Relaxed structures: HfSe2 on WSSe

In the stack, the two sheets are strained by up to about 3% to share a cell.

The stack (Hf3S4Se10W4), relaxed in r2SCAN+rVV10:
21
Lattice="6.4875 0 0 -3.2437 5.6183 0 0 0 23.8915" pbc="T T F"
S 0 1.873 7.002
S 3.244 1.873 7.002
S -1.622 4.682 7.001
S 1.622 4.682 7.002
W 0 0 8.529
W 3.244 0 8.529
W -1.622 2.809 8.529
W 1.622 2.808 8.529
Se -0.002 1.873 10.231
Se 3.244 1.873 10.232
Se -1.621 4.684 10.227
Se 1.622 4.679 10.229
Se 4.635 0.172 13.774
Se 1.393 2.043 13.773
Se -1.852 3.914 13.776
Hf 0.31 0.17 15.334
Hf 3.554 2.043 15.335
Hf 0.31 3.915 15.334
Se 2.472 0.17 16.893
Se -0.771 2.043 16.893
Se 2.472 3.916 16.893
